Relaxed surfaces of Sc2PS (P4/mmm)

Miller indices refer to the conventional cell with roughly a = 3.7 Å, c = 5.3 Å. A slab's termination, or an adsorbate's site, needn't be the most stable one. Unless it was free, the lattice is the bulk crystal's, which may come from another functional.

A (110) slab (6 P, 6 S and 12 Sc atoms), relaxed in r2SCAN:
24
Lattice="5.2573 0 0 0 5.2621 0 0 0 28.0553" pbc="T T F"
P 0 0 7.301
S 2.629 2.631 7.385
Sc 2.629 0 7.596
Sc 0 2.631 7.589
Sc 0 0 10.059
S 2.629 0 10.101
P 0 2.631 10.1
Sc 2.629 2.631 10.057
P 0 0 12.698
Sc 2.629 0 12.684
Sc 0 2.631 12.724
S 2.629 2.631 12.723
Sc 0 0 15.332
S 2.629 0 15.332
P 0 2.631 15.358
Sc 2.629 2.631 15.371
P 0 0 17.955
Sc 2.629 0 17.998
Sc 0 2.631 17.996
S 2.629 2.631 17.954
Sc 0 0 20.467
Sc 2.629 2.631 20.459
S 2.629 0 20.671
P 0 2.631 20.754

A (001) slab (3 P, 3 S and 6 Sc atoms), relaxed in r2SCAN with the first 4 atoms held:
12
Lattice="3.7209 0 0 0 3.7209 0 0 0 28.0433" pbc="T T F"
Sc 0 0 12.707
P 1.86 1.86 12.707
S 0 0 15.336
Sc 1.86 1.86 15.336
P 1.86 1.86 7.38
Sc 0 0 7.554
S 0 0 10.09
Sc 1.86 1.86 10.063
P 1.86 1.86 17.93
Sc 0 0 17.99
Sc 1.86 1.86 20.412
S 0 0 20.741
